Relaxed structures: CsRbAu2Te2Se4

A uniaxial stress strained CsRbAu2Te2Se4 along [100]. Positive strain is tensile. Indices refer to the conventional cell of the ordered crystal (C2). The atoms and the rest of the lattice relaxed, so that the only stress is the imposed one.

CsRbAu2Te2Se4 (C2), -0.5% uniaxial strain along [100], relaxed in r2SCAN:
{"group": "C2", "cell": {"a": 6.871, "b": 12.944, "c": 7.912, "beta": 103.53}, "sites": [["Au", "2a", 0, 0.5682, 0], ["Au", "2b", 0, 0.4304, 0.5], ["Cs", "2a", 0, 0.8471, 0], ["Rb", "2b", 0, 0.1497, 0.5], ["Se", "4c", 0.2341, 0.5799, 0.813], ["Se", "4c", 0.2368, 0.4229, 0.3169], ["Te", "2a", 0, 0.2001, 0], ["Te", "2b", 0, 0.7992, 0.5]]}

CsRbAu2Te2Se4 (C2), -0.5% uniaxial strain along [100], relaxed in PBEsol:
{"group": "C2", "cell": {"a": 6.741, "b": 12.603, "c": 7.61, "beta": 106.34}, "sites": [["Au", "2a", 0, 0.5664, 0], ["Au", "2b", 0, 0.4322, 0.5], ["Cs", "2a", 0, 0.8503, 0], ["Rb", "2b", 0, 0.147, 0.5], ["Se", "4c", 0.2215, 0.5822, 0.7976], ["Se", "4c", 0.2239, 0.4203, 0.3008], ["Te", "2a", 0, 0.2101, 0], ["Te", "2b", 0, 0.789, 0.5]]}

CsRbAu2Te2Se4 (C2), +0.5% uniaxial strain along [100], relaxed in r2SCAN:
{"group": "C2", "cell": {"a": 6.942, "b": 12.892, "c": 7.883, "beta": 103.36}, "sites": [["Au", "2a", 0, 0.5682, 0], ["Au", "2b", 0, 0.4301, 0.5], ["Cs", "2a", 0, 0.8466, 0], ["Rb", "2b", 0, 0.1502, 0.5], ["Se", "4c", 0.2347, 0.5796, 0.8143], ["Se", "4c", 0.2374, 0.4232, 0.3184], ["Te", "2a", 0, 0.1998, 0], ["Te", "2b", 0, 0.7995, 0.5]]}

CsRbAu2Te2Se4 (C2), +0.5% uniaxial strain along [100], relaxed in PBEsol:
{"group": "C2", "cell": {"a": 6.809, "b": 12.54, "c": 7.584, "beta": 106.24}, "sites": [["Au", "2a", 0, 0.5663, 0], ["Au", "2b", 0, 0.4321, 0.5], ["Cs", "2a", 0, 0.8498, 0], ["Rb", "2b", 0, 0.1475, 0.5], ["Se", "4c", 0.2219, 0.582, 0.7987], ["Se", "4c", 0.2243, 0.4205, 0.302], ["Te", "2a", 0, 0.21, 0], ["Te", "2b", 0, 0.7891, 0.5]]}

CsRbAu2Te2Se4 (C2), +1% uniaxial strain along [100], relaxed in r2SCAN:
{"group": "C2", "cell": {"a": 6.977, "b": 12.87, "c": 7.868, "beta": 103.3}, "sites": [["Au", "2a", 0, 0.5683, 0], ["Au", "2b", 0, 0.4299, 0.5], ["Cs", "2a", 0, 0.8465, 0], ["Rb", "2b", 0, 0.1504, 0.5], ["Se", "4c", 0.235, 0.5795, 0.815], ["Se", "4c", 0.2376, 0.4233, 0.3191], ["Te", "2a", 0, 0.1997, 0], ["Te", "2b", 0, 0.7996, 0.5]]}

CsRbAu2Te2Se4 (C2), +1% uniaxial strain along [100], relaxed in PBEsol:
{"group": "C2", "cell": {"a": 6.843, "b": 12.512, "c": 7.571, "beta": 106.2}, "sites": [["Au", "2a", 0, 0.5663, 0], ["Au", "2b", 0, 0.4321, 0.5], ["Cs", "2a", 0, 0.8497, 0], ["Rb", "2b", 0, 0.1477, 0.5], ["Se", "4c", 0.2221, 0.5819, 0.7992], ["Se", "4c", 0.2245, 0.4206, 0.3025], ["Te", "2a", 0, 0.21, 0], ["Te", "2b", 0, 0.7892, 0.5]]}

CsRbAu2Te2Se4 (C2), +1% uniaxial strain along [100], other dimensions held, relaxed in r2SCAN:
{"group": "C2", "cell": {"a": 6.976, "b": 12.921, "c": 7.903, "beta": 103.58}, "sites": [["Au", "2a", 0, 0.5687, 0], ["Au", "2b", 0, 0.4296, 0.5], ["Cs", "2a", 0, 0.847, 0], ["Rb", "2b", 0, 0.1498, 0.5], ["Se", "4c", 0.234, 0.5796, 0.8155], ["Se", "4c", 0.2366, 0.4231, 0.3194], ["Te", "2a", 0, 0.1993, 0], ["Te", "2b", 0, 0.8001, 0.5]]}

CsRbAu2Te2Se4 (C2), +1% uniaxial strain along [100], other dimensions held, relaxed in PBEsol:
{"group": "C2", "cell": {"a": 6.843, "b": 12.572, "c": 7.603, "beta": 106.45}, "sites": [["Au", "2a", 0, 0.5666, 0], ["Au", "2b", 0, 0.4319, 0.5], ["Cs", "2a", 0, 0.8501, 0], ["Rb", "2b", 0, 0.1472, 0.5], ["Se", "4c", 0.2211, 0.582, 0.7997], ["Se", "4c", 0.2235, 0.4205, 0.3029], ["Te", "2a", 0, 0.2092, 0], ["Te", "2b", 0, 0.79, 0.5]]}
